Relaxed surfaces of CsTa2V4Sb6 (C2/m)

Miller indices refer to the conventional cell with roughly a = 9.4 Å, b = 5.7 Å, c = 12.0 Å, beta = 102.1°. A slab's termination, or an adsorbate's site, needn't be the most stable one. Unless it was free, the lattice is the bulk crystal's, which may come from another functional.

A (111) slab (6 Cs, 36 Sb, 12 Ta and 24 V atoms), relaxed in r2SCAN+rVV10:
78
Lattice="11.0442 0 0 0.7866 13.2747 0 0 0 29.3523" pbc="T T F"
Sb 5.661 4.425 8.201
Sb 11.183 4.425 8.201
V 2.895 4.149 8.328
V 8.417 4.149 8.328
Sb 2.68 1.443 8.508
Sb 8.202 1.443 8.508
Sb 5.404 0.616 9.941
Sb 10.926 0.616 9.941
Ta 1.882 5.577 10.338
Ta 7.404 5.577 10.338
Cs 3.3 10.968 10.283
Cs 8.822 10.968 10.283
V 1.272 2.98 10.396
V 6.794 2.98 10.396
Ta 4.022 3.072 10.401
Ta 9.544 3.072 10.401
V 4.575 5.643 10.374
V 10.097 5.643 10.374
Sb 5.921 8 10.637
Sb 11.443 8 10.637
Sb 3.186 7.437 12.019
Sb 8.708 7.437 12.019
V 5.318 1.776 12.506
V 10.84 1.776 12.506
Sb 0.301 4.541 12.491
Sb 5.824 4.541 12.491
V 3.086 4.632 12.537
V 8.608 4.632 12.537
Sb 2.584 1.859 12.568
Sb 8.106 1.859 12.568
Sb 5.995 12.303 12.857
Sb 11.517 12.303 12.857
Sb 3.204 11.539 14.323
Sb 8.726 11.539 14.323
V 3.803 0.625 14.681
V 9.325 0.625 14.681
Ta 1.004 0.741 14.698
Ta 6.526 0.741 14.698
Ta 4.412 3.31 14.654
Ta 9.934 3.31 14.654
V 1.613 3.426 14.672
V 7.136 3.426 14.672
Cs 5.863 8.663 14.676
Cs 11.385 8.663 14.676
Sb 2.999 5.787 15.029
Sb 8.521 5.787 15.029
Sb 5.73 5.023 16.496
Sb 11.252 5.023 16.496
Sb 2.833 2.192 16.784
Sb 8.355 2.192 16.784
V 5.62 2.275 16.846
V 11.142 2.275 16.846
V 3.117 12.694 16.815
V 8.64 12.694 16.815
Sb 5.901 12.785 16.861
Sb 11.424 12.785 16.861
Sb 3.017 9.889 17.333
Sb 8.539 9.889 17.333
Sb 5.804 9.326 18.715
Sb 11.326 9.326 18.715
Ta 1.395 0.98 18.951
Ta 6.917 0.98 18.951
V 4.144 1.071 18.956
V 9.666 1.071 18.956
V 1.628 11.683 18.978
Ta 4.321 11.749 19.015
V 7.15 11.683 18.978
Ta 9.843 11.749 19.015
Cs 2.903 6.358 19.069
Cs 8.425 6.358 19.069
Sb 5.534 3.435 19.411
Sb 11.056 3.435 19.411
Sb 2.736 2.608 20.844
Sb 8.259 2.608 20.844
V 3.308 13.177 21.025
V 8.83 13.177 21.025
Sb 6.064 12.901 21.152
Sb 11.586 12.901 21.152

A (11-1) slab (6 Cs, 36 Sb, 12 Ta and 24 V atoms), relaxed in r2SCAN+rVV10:
78
Lattice="11.0442 0 0 -5.1816 12.2469 0 0 0 30.6449" pbc="T T F"
Sb -2.645 10.28 8.261
Sb 2.877 10.28 8.261
Sb 2.668 6.005 9.083
Sb 8.191 6.005 9.083
V -0.096 5.908 9.375
V 5.426 5.908 9.375
Sb 0.182 10.849 9.596
Sb 5.704 10.849 9.596
V 1.585 8.419 9.742
V 7.108 8.419 9.742
Ta -1.125 8.349 9.763
Ta 4.397 8.349 9.763
Cs 2.494 1.449 10.497
Cs 8.016 1.449 10.497
Sb -0.307 4.143 11.439
Sb 5.215 4.143 11.439
Ta 1.04 6.631 11.596
Ta 6.563 6.631 11.596
V -1.711 6.562 11.652
V 3.811 6.562 11.652
Sb -2.69 9.155 12.002
V 0.095 9.239 11.975
Sb 2.833 9.155 12.002
V 5.617 9.239 11.975
Sb 0.013 11.842 12.843
Sb 5.535 11.842 12.843
Sb 2.421 4.603 13.056
Sb 7.944 4.603 13.056
V 2.332 7.235 13.994
V 7.854 7.235 13.994
Sb -0.402 7.34 13.981
Sb 5.12 7.34 13.981
V -1.37 9.947 14.31
V 4.152 9.947 14.31
Sb 2.402 0.121 14.409
Sb 7.924 0.121 14.409
Ta -4.095 9.856 14.386
Ta 1.427 9.856 14.386
Cs -0.446 2.857 15.322
Cs 5.076 2.857 15.322
Sb 2.228 5.593 16.236
Sb 7.75 5.593 16.236
V 0.819 8.014 16.335
V 6.341 8.014 16.335
Ta -1.979 8.105 16.259
Ta 3.543 8.105 16.259
Sb -0.149 10.621 16.664
Sb 5.373 10.621 16.664
V -2.884 10.725 16.651
V 2.638 10.725 16.651
Sb 2.208 1.111 17.589
Sb 7.731 1.111 17.589
Sb -0.565 6.119 17.802
Sb 4.958 6.119 17.802
Sb -3.384 8.806 18.642
Sb 2.138 8.806 18.642
V -0.647 8.722 18.67
V 4.875 8.722 18.67
Ta -1.592 11.33 19.049
Ta 3.93 11.33 19.049
V -4.363 11.399 18.993
V 1.159 11.399 18.993
Sb -0.585 1.571 19.206
Sb 4.937 1.571 19.206
Cs 2.136 4.265 20.148
Cs 7.658 4.265 20.148
V -2.137 9.542 20.903
V 3.385 9.542 20.903
Ta 0.573 9.612 20.882
Ta 6.095 9.612 20.882
Sb -0.734 7.112 21.048
Sb 4.788 7.112 21.048
V -0.455 12.053 21.27
V 5.067 12.053 21.27
Sb -3.22 11.956 21.561
Sb 2.302 11.956 21.561
Sb 2.094 7.681 22.384
Sb 7.616 7.681 22.384

A (110) slab (6 Cs, 36 Sb, 12 Ta and 24 V atoms), relaxed in r2SCAN+rVV10:
78
Lattice="11.0442 0 0 -2.1975 11.792 0 0 0 30.9979" pbc="T T F"
Cs 10.917 0.015 8.323
Sb 0.133 4.855 8.592
Sb 5.655 4.889 8.593
V 2.89 4.67 8.818
V 8.409 4.667 8.826
Sb 0.339 9.092 9.52
Sb 5.905 9.116 9.553
Sb 2.699 2.221 9.993
Sb 8.16 2.222 9.999
Ta 1.869 6.743 10.153
Ta 7.387 6.741 10.157
V -0.953 6.802 10.159
V 4.573 6.821 10.17
Sb 3.174 9.113 10.961
Ta 4.022 4.439 11.142
Ta 9.541 4.431 11.147
Sb 8.704 9.073 11.059
V 1.273 4.352 11.168
V 6.789 4.352 11.17
Sb 5.405 1.982 11.631
Sb -0.114 1.995 11.672
Sb 0.298 6.581 12.533
Sb 5.82 6.581 12.539
V 3.081 6.683 12.536
V 8.606 6.666 12.552
Cs 0.368 11.209 12.989
Cs 5.842 11.213 12.998
V -0.208 4.022 13.58
V 5.316 4.017 13.576
Sb 2.584 4.122 13.605
Sb 8.1 4.115 13.608
Sb 3.002 8.686 14.412
Sb 8.525 8.683 14.423
Sb 5.207 1.6 14.936
Sb 10.738 1.597 14.939
Ta -1.109 6.246 15.001
Ta 4.411 6.245 15
V 1.613 6.361 14.971
V 7.136 6.361 14.972
V 3.803 3.764 16.027
V 9.324 3.764 16.027
Ta 1.005 3.881 15.999
Ta 6.525 3.879 15.998
Sb 0.208 8.525 16.064
Sb 5.722 8.527 16.06
Sb 2.415 1.438 16.587
Sb 7.936 1.441 16.576
Sb 2.832 6.003 17.394
Sb 8.36 6.01 17.391
V 0.1 6.107 17.422
V 5.623 6.103 17.418
Cs 2.851 10.706 18.01
Cs 8.421 10.704 18.002
V 7.854 3.459 18.446
V 2.335 3.441 18.462
Sb -0.404 3.544 18.459
Sb 5.118 3.544 18.465
Sb 5.529 8.128 19.327
Sb 0.01 8.142 19.369
V 4.142 5.771 19.832
V 9.67 5.772 19.829
Sb 7.757 1.051 19.939
Ta 1.394 5.685 19.857
Ta 6.919 5.692 19.852
Sb 2.244 1.01 20.035
V 0.844 3.302 20.826
V 6.37 3.321 20.839
Ta 3.548 3.38 20.845
Ta 9.073 3.383 20.841
Sb 2.716 7.903 21.007
Sb 8.3 7.902 21
Sb 10.554 1.008 21.447
Sb 5.078 1.032 21.481
V 2.527 5.454 22.179
V 8.053 5.457 22.171
Sb -0.238 5.232 22.405
Sb 5.285 5.268 22.406
Cs 5.541 10.111 22.676

A (10-1) slab (4 Cs, 24 Sb, 8 Ta and 16 V atoms, net moment 0.1 μB), relaxed in r2SCAN+rVV10:
52
Lattice="5.7408 0 0 0 13.5778 0 0 0 32.0326" pbc="T T F"
Sb 5.738 4.183 8.059
Sb 2.869 1.36 8.385
Ta 2.868 4.086 8.462
Sb 5.739 0.641 9.701
V 1.362 5.955 9.706
V 4.375 5.957 9.709
Cs 2.875 11.297 9.758
Sb 0.014 8.313 9.947
V 1.464 2.912 10.268
V 4.272 2.913 10.268
Sb 2.864 7.769 11.174
Ta 2.868 4.873 11.601
Sb 5.739 4.774 11.741
Sb 2.868 1.772 12.294
Ta 5.738 1.766 12.397
Sb 5.739 12.522 12.446
Sb 2.868 11.739 13.739
V 1.461 3.694 13.764
V 4.275 3.695 13.764
Cs 5.735 8.789 13.848
Sb 2.867 6.018 14.237
V 1.451 0.465 14.301
V 4.285 0.465 14.301
Ta 5.738 2.384 15.643
Sb 5.737 5.23 15.581
Sb 2.868 2.369 15.754
Sb 5.738 12.865 16.278
Ta 2.868 12.85 16.389
Sb 2.867 10.004 16.451
V 1.414 1.191 17.732
V 4.321 1.191 17.732
Sb 5.737 9.216 17.796
Cs 2.865 6.446 18.185
Sb 5.738 3.495 18.294
V 1.404 11.539 18.268
V 4.331 11.54 18.268
Sb 2.868 2.712 19.587
Ta 2.868 13.468 19.635
Sb 5.738 13.462 19.738
Sb 2.868 10.46 20.292
Ta 5.739 10.361 20.431
Sb 5.735 7.465 20.859
V 1.401 12.322 21.764
V 4.335 12.322 21.764
Sb 2.884 6.921 22.085
Sb 2.869 1.015 22.332
Cs 0.005 3.937 22.274
V 1.505 9.277 22.323
V 4.233 9.279 22.326
Sb 5.739 0.296 23.648
Ta 5.738 11.148 23.571
Sb 2.867 11.051 23.974

A (110) slab (6 Cs, 36 Sb, 12 Ta and 24 V atoms), relaxed in r2SCAN+rVV10 with the first 26 atoms held:
78
Lattice="11.0442 0 0 -2.1975 11.792 0 0 0 30.4805" pbc="T T F"
Cs 2.878 10.68 13.063
Cs 8.401 10.68 13.063
V 2.314 3.49 13.58
V 7.836 3.49 13.58
Sb -0.421 3.556 13.611
Sb 5.101 3.556 13.611
Sb 0.025 8.116 14.404
Sb 5.547 8.116 14.404
Sb 2.215 1.057 14.94
Sb 7.737 1.057 14.94
Ta 1.44 5.682 14.993
Ta 6.962 5.682 14.993
V 4.155 5.801 14.972
V 9.677 5.801 14.972
V 0.815 3.211 16.026
V 6.337 3.211 16.026
Ta 3.53 3.329 16.005
Ta 9.052 3.329 16.005
Sb 2.755 7.954 16.058
Sb 8.277 7.954 16.058
Sb 4.946 0.896 16.594
Sb 10.468 0.896 16.594
Sb -0.131 5.455 17.387
V 2.657 5.521 17.418
Sb 5.391 5.455 17.387
V 8.179 5.521 17.418
Cs 0.211 11.25 8.412
Cs 5.733 11.25 8.412
Sb 2.666 4.323 8.58
Sb 8.188 4.323 8.58
V -0.101 4.123 8.824
V 5.421 4.123 8.824
Sb 2.906 8.55 9.53
Sb 8.428 8.55 9.53
Sb 5.198 1.669 10.007
Sb 10.72 1.669 10.007
Ta -1.118 6.194 10.137
Ta 4.404 6.194 10.137
V 1.576 6.255 10.158
V 7.098 6.255 10.158
Sb 0.196 8.525 11.047
Sb 5.718 8.525 11.047
Ta 1.041 3.886 11.145
Ta 6.563 3.886 11.145
V 3.809 3.8 11.159
V 9.331 3.8 11.159
Sb 2.414 1.447 11.693
Sb 7.936 1.447 11.693
Sb 2.845 6.029 12.525
Sb 8.367 6.029 12.525
V 0.107 6.11 12.536
V 5.629 6.11 12.536
Cs -0.112 10.13 18.032
Cs 5.41 10.13 18.032
V 4.867 2.906 18.446
V 10.389 2.906 18.446
Sb 2.13 2.977 18.465
Sb 7.652 2.977 18.465
Sb 2.559 7.57 19.355
Sb 8.081 7.57 19.355
V 1.173 5.212 19.825
V 6.696 5.212 19.825
Ta 3.949 5.129 19.854
Ta 9.471 5.129 19.854
Sb 4.77 0.474 19.997
Sb 10.292 0.474 19.997
Ta 0.551 2.838 20.841
V 3.368 2.759 20.841
Ta 6.073 2.838 20.841
V 8.89 2.759 20.841
Sb -0.239 7.343 21.008
Sb 5.283 7.343 21.008
Sb 2.073 0.462 21.458
Sb 7.595 0.462 21.458
V -0.46 4.907 22.195
V 5.062 4.907 22.195
Sb 2.295 4.706 22.4
Sb 7.817 4.706 22.4

A (11-2) slab (6 Cs, 36 Sb, 12 Ta and 24 V atoms), relaxed in r2SCAN+rVV10 with the first 40 atoms held:
78
Lattice="11.0442 0 0 2.8784 14.4578 0 0 0 30.8126" pbc="T T F"
Ta 6.514 8.138 12.599
Ta 12.037 8.138 12.599
V 3.799 8.065 12.695
V 9.322 8.065 12.695
Sb 5.199 5.741 13.344
Sb 10.721 5.741 13.344
Cs 2.538 2.874 13.419
Cs 8.06 2.874 13.419
Sb 5.399 0.006 13.495
Sb 10.921 0.006 13.495
V 4.155 12.14 14.144
V 9.677 12.14 14.144
Ta 6.962 12.067 14.24
Ta 12.484 12.067 14.24
Sb 2.408 6.737 14.674
Sb 7.93 6.737 14.674
V 2.314 9.496 14.674
V 7.836 9.496 14.674
Sb 5.101 9.565 14.652
Sb 10.623 9.565 14.652
Sb 5.206 1.884 16.138
Sb 10.728 1.884 16.138
V 8.179 13.583 16.139
V 13.701 13.583 16.139
Sb 5.391 13.513 16.161
Sb 10.913 13.513 16.161
Ta 3.53 11.011 16.573
Ta 9.052 11.011 16.573
V 6.337 10.938 16.669
V 11.86 10.938 16.669
Sb 2.215 8.615 17.318
Sb 7.737 8.615 17.318
Cs 5.076 5.747 17.393
Cs 10.598 5.747 17.393
Sb 2.415 2.879 17.469
Sb 7.937 2.879 17.469
V 3.814 0.556 18.118
V 9.337 0.556 18.118
Ta 1.1 0.483 18.214
Ta 6.622 0.483 18.214
Sb 2.837 10.389 8.244
Sb 8.377 10.442 8.272
Sb 5.746 11.428 9.345
Sb 11.176 11.426 9.344
Cs 2.869 14.01 9.507
Ta 4.382 9.137 10.328
Ta 9.903 9.128 10.34
V 7.099 9.182 10.286
V 12.619 9.193 10.278
Sb 2.639 6.694 10.468
Sb 8.167 6.684 10.464
V 5.392 6.697 10.781
V 10.915 6.69 10.791
V 5.614 10.721 12.139
V 11.134 10.72 12.137
Sb 5.577 13.458 12.145
Sb 11.037 13.454 12.139
Sb 2.829 10.644 12.181
Sb 8.351 10.648 12.178
Sb 7.664 12.435 18.632
Sb 13.185 12.43 18.634
Sb 4.915 9.621 18.667
Sb 10.5 9.625 18.673
V 4.878 12.357 18.674
V 10.402 12.359 18.675
V 2.222 1.924 20.032
V 7.743 1.932 20.023
Sb 4.975 1.928 20.345
Sb 10.491 1.937 20.349
V 3.394 13.896 20.526
Ta 6.11 13.941 20.485
V 8.917 13.886 20.535
Ta 11.634 13.952 20.472
Cs 7.623 9.071 21.305
Sb 4.747 11.651 21.468
Sb 10.361 11.653 21.467
Sb 13.16 12.635 22.54
Sb 7.657 12.691 22.57

A (11-3) slab (8 Cs, 48 Sb, 16 Ta and 32 V atoms), relaxed in r2SCAN+rVV10 with the first 64 atoms held:
104
Lattice="11.0442 0 0 -0.1056 17.7812 0 0 0 33.2565" pbc="T T F"
Sb 2.755 15.003 12.496
Sb 8.277 15.003 12.496
Ta 0.992 8.637 13.036
Ta 6.514 8.637 13.036
V 3.799 8.587 13.146
V 9.322 8.587 13.146
V 4.155 12.883 13.648
V 9.677 12.883 13.648
Ta 1.44 12.834 13.758
Ta 6.962 12.834 13.758
Sb 5.199 6.468 14.298
Sb 10.721 6.468 14.298
Sb 5.101 10.487 14.718
Sb 10.623 10.487 14.718
Sb 2.563 17.424 14.653
Sb 8.085 17.424 14.653
V 2.314 10.424 14.755
V 7.836 10.424 14.755
Cs 2.538 3.689 15.013
Cs 8.06 3.689 15.013
V 2.657 14.736 15.27
Sb 5.391 14.673 15.307
V 8.179 14.736 15.27
Sb 10.913 14.673 15.307
Sb 2.408 7.735 15.372
Sb 7.93 7.735 15.372
Sb 5.399 0.911 15.727
Sb 10.921 0.911 15.727
Ta 3.53 12.326 16.268
Ta 9.052 12.326 16.268
V 0.815 12.276 16.377
V 6.337 12.276 16.377
V 1.171 16.573 16.879
V 6.693 16.573 16.879
Ta 3.978 16.523 16.989
Ta 9.5 16.523 16.989
Sb 2.215 10.157 17.529
Sb 7.737 10.157 17.529
Sb 5.206 3.332 17.884
Sb 10.728 3.332 17.884
Sb 2.117 14.176 17.95
Sb 7.639 14.176 17.95
V 4.852 14.113 17.987
V 10.374 14.113 17.987
Cs 5.076 7.378 18.244
Cs 10.598 7.378 18.244
Sb 2.513 0.581 18.538
V 5.3 0.644 18.501
Sb 8.035 0.581 18.538
V 10.822 0.644 18.501
Sb 4.946 11.425 18.604
Sb 10.468 11.425 18.604
Sb 2.415 4.6 18.959
Sb 7.937 4.6 18.959
Ta 0.546 16.015 19.499
Ta 6.068 16.015 19.499
V 3.353 15.965 19.609
V 8.875 15.965 19.609
V 3.814 2.481 20.11
V 9.337 2.481 20.11
Ta 1.1 2.431 20.22
Ta 6.622 2.431 20.22
Sb 4.753 13.846 20.761
Sb 10.275 13.846 20.761
Sb 2.849 9.852 8.286
Sb 8.373 9.905 8.301
Cs 2.896 13.646 8.767
Sb 0.135 11.096 9.115
Sb 5.754 11.12 9.137
V 1.576 9.145 10.541
Ta 4.385 9.101 10.598
V 7.099 9.135 10.551
Ta 9.902 9.092 10.612
Sb 2.638 6.75 11.283
Sb 8.167 6.738 11.282
Sb -0.006 13.7 11.396
Sb 5.583 13.737 11.416
V 5.393 6.825 11.59
V 10.915 6.819 11.602
V 0.089 11.042 12.003
V 5.616 11.048 12.011
Cs 10.923 17.555 11.966
Sb 2.831 10.986 12.069
Sb 8.351 10.99 12.064
V 1.998 0.019 21.246
Sb 4.783 0.082 21.188
Sb 10.307 0.078 21.192
V 7.525 0.025 21.253
Cs 7.63 11.294 21.29
V 2.221 4.243 21.667
V 7.743 4.248 21.655
Sb 1.925 15.112 21.841
Sb 7.514 15.148 21.86
Sb 4.976 4.318 21.973
Sb 10.491 4.33 21.975
Ta 8.756 1.975 22.644
V 0.515 1.933 22.705
V 6.038 1.923 22.716
Ta 3.229 1.967 22.658
Sb 1.756 17.731 24.121
Sb 7.373 17.751 24.139
Cs 4.612 15.203 24.489
Sb 4.764 1.217 24.97
Sb 10.286 1.162 24.955

A (311) slab (10 Cs, 60 Sb, 20 Ta and 40 V atoms), relaxed in r2SCAN+rVV10:
130
Lattice="13.298 0 0 -5.6099 18.819 0 0 0 30.4992" pbc="T T F"
Sb -0.83 3.599 8.396
Sb -3.635 13.008 8.396
V 1.965 3.296 8.489
Sb -1.634 6.461 8.51
V -0.84 12.706 8.489
Sb -4.439 15.87 8.51
Sb 2.199 0.769 9.513
Sb -0.606 10.178 9.513
V 0.622 5.532 9.672
V -2.183 14.942 9.672
Ta 3.156 5.068 9.854
Ta 0.351 14.478 9.854
Cs 8.803 4.166 10.143
Cs 5.998 13.575 10.143
V -0.615 7.7 10.72
V -3.42 17.11 10.72
Ta 0.778 3.123 10.773
Sb 2.191 7.544 10.807
Ta -2.027 12.532 10.773
Sb -0.614 16.954 10.807
V 3.396 2.744 10.954
Sb 9.903 7.915 10.958
V 0.591 12.154 10.954
Sb 7.098 17.324 10.958
Sb 11.707 1.573 11.093
Sb 8.902 10.982 11.093
Sb 5.845 1.852 11.552
Sb 3.04 11.261 11.552
Sb 5.161 4.748 11.731
Sb 2.356 14.157 11.731
V 0.858 0.673 11.999
V -1.947 10.082 11.999
Ta 3.56 0.228 12.128
Sb -0.446 5.34 12.128
Ta 0.755 9.638 12.128
Sb -3.251 14.749 12.128
V 2.331 5.017 12.22
V -0.474 14.426 12.22
Cs 6.059 8.622 12.579
Cs 3.254 18.031 12.579
Ta -1.654 7.683 13.233
Ta -4.458 17.093 13.233
V -0.402 2.872 13.267
V -3.207 12.282 13.267
Sb 2.372 2.541 13.408
Sb -0.433 11.95 13.408
V 1.064 7.264 13.457
V -1.741 16.673 13.457
Sb 10.151 2.993 13.596
Sb 9.244 6.165 13.629
Sb 7.346 12.403 13.596
Sb 6.439 15.575 13.629
Sb 5.368 0.05 14.322
Sb 2.563 9.46 14.322
Sb 3.491 6.317 14.352
Sb 0.686 15.726 14.352
V 11.666 5.175 14.538
V 8.861 14.585 14.538
Sb 13.132 0.442 14.579
Sb 10.327 9.851 14.579
V 2.606 0.093 14.706
Ta 1.087 4.751 14.729
V -0.199 9.502 14.706
Ta -1.718 14.16 14.729
Cs 6.516 3.756 15.25
Cs 3.711 13.165 15.25
Ta 11.946 2.761 15.77
V 10.427 7.418 15.793
Ta 9.141 12.17 15.77
V 7.622 16.828 15.793
Sb -0.099 7.07 15.92
Sb -2.904 16.479 15.92
V 1.366 2.336 15.961
V -1.439 11.746 15.961
Sb 9.541 1.195 16.147
Sb 6.736 10.604 16.147
Sb 7.665 7.461 16.177
Sb 4.86 16.871 16.177
Sb 3.789 1.346 16.87
Sb 2.882 4.518 16.903
Sb 0.984 10.756 16.87
Sb 0.077 13.927 16.903
V 11.969 0.248 17.042
V 9.164 9.657 17.042
Sb 10.66 4.971 17.091
Sb 7.855 14.38 17.091
V 0.136 4.639 17.232
V -2.669 14.049 17.232
Ta -1.417 9.238 17.266
Ta -4.222 18.647 17.266
Cs 4.168 8.299 17.921
Cs 1.363 17.709 17.921
V 10.702 2.495 18.279
V 7.897 11.904 18.279
Sb 0.181 2.172 18.372
Ta 9.473 7.283 18.371
Sb -2.624 11.581 18.372
Ta 6.668 16.693 18.371
V -1.123 6.839 18.5
V -3.928 16.248 18.5
Sb 7.872 2.764 18.769
Sb 5.067 12.173 18.769
Sb 7.187 5.66 18.947
Sb 4.383 15.069 18.947
Sb 1.325 5.938 19.406
Sb -1.48 15.348 19.406
V 9.637 4.767 19.545
Sb 0.325 9.006 19.541
V 6.832 14.177 19.545
Sb -2.48 18.416 19.541
Ta -1.043 4.389 19.727
Sb 8.037 9.377 19.693
Ta -3.848 13.798 19.727
Sb 5.232 18.786 19.693
V -2.455 9.221 19.78
V -5.26 18.63 19.78
Cs 4.23 3.346 20.357
Cs 1.425 12.755 20.357
Ta 9.876 2.443 20.645
Ta 7.071 11.853 20.645
V 12.411 1.979 20.828
V 9.606 11.389 20.828
Sb 10.833 6.743 20.986
Sb 8.028 16.152 20.986
Sb 1.368 1.051 21.99
V 11.067 4.215 22.01
Sb -1.437 10.46 21.99
V 8.262 13.625 22.01
Sb 0.564 3.912 22.103
Sb -2.241 13.322 22.103

A (101) slab (4 Cs, 24 Sb, 8 Ta and 16 V atoms, net moment 0.5 μB), relaxed in r2SCAN+rVV10 with the first 19 atoms held:
52
Lattice="5.7408 0 0 0 16.7761 0 0 0 30.4917" pbc="T T F"
Sb 0 7.328 12.527
V 1.429 1.656 13.582
V 4.311 1.656 13.582
V 1.441 5.203 13.615
V 4.3 5.203 13.615
Sb 2.87 16.307 14.67
Sb 0 9.597 14.779
Sb 2.87 3.367 15.156
Ta 0 3.466 15.187
Cs 0 13.506 15.246
Ta 0 6.77 15.305
Sb 2.87 6.868 15.336
Sb 0 0.638 15.713
Sb 2.87 10.705 15.822
V 1.441 5.032 16.877
V 4.3 5.032 16.877
V 1.429 8.58 16.91
V 4.311 8.58 16.91
Sb 0 2.907 17.965
Sb 5.737 2.54 8.06
Sb 2.87 16.596 8.71
Cs 0.001 6.147 8.922
Ta 0 16.685 8.875
Sb 5.74 13.462 9.041
Sb 2.872 3.658 9.087
V 1.407 1.673 10.323
V 4.333 1.673 10.324
V 1.42 15.078 10.438
V 4.319 15.078 10.439
Sb 2.871 6.196 11.481
Cs 2.869 10.215 11.945
Ta 2.87 0.09 11.972
Sb 0 3.441 12.014
Ta 2.871 3.361 11.956
Sb 0 16.685 12.021
Sb 2.87 13.954 12.327
Sb 2.819 13.148 18.385
Sb 0.002 6.739 18.47
Ta 2.873 6.86 18.478
Sb 0 10.217 18.55
Cs 2.914 0.134 18.644
Ta 2.869 10.17 18.578
Sb 2.87 4.037 19.046
Sb 0.117 13.971 19.557
V 1.437 8.438 20.175
V 4.311 8.431 20.168
V 1.395 11.712 20.234
V 4.344 11.744 20.204
Sb 2.873 6.282 21.293
Ta 0.014 9.993 21.768
Sb 2.888 10.193 21.96
Sb 0.013 7.301 22.267
